Relaxed structures from a DFT study of gaseous InCl2Br; name: bromodichloroindium

They can include metastable forms and fragments. An ion may have rearranged or come apart. Learned potentials proposed many of the starting structures.

The neutral form of InCl2Br (1 Br, 2 Cl and 1 In atoms, singlet), relaxed in ωB97X-D3(BJ):
4
pbc="F F F"
In 0.005 0.007 -0.018
Cl 0.617 -1.372 -1.736
Cl -0.017 2.265 -0.377
Br -0.605 -0.9 2.131

The cation of InCl2Br (1 Br, 2 Cl and 1 In atoms, charge +1, doublet), relaxed in ωB97X-D3(BJ):
4
pbc="F F F"
In 0.109 -0.148 -0.392
Cl 0.49 -1.509 -2.096
Cl 0.085 1.989 0.487
Br -0.684 -0.332 2.001

The anion of InCl2Br (1 Br, 2 Cl and 1 In atoms, charge -1, doublet), relaxed in ωB97X-D3(BJ):
4
pbc="F F F"
In -0.646 -0.018 -0.228
Cl 0.806 -1.334 -1.663
Cl 0.202 2.258 -0.276
Br -0.362 -0.907 2.167
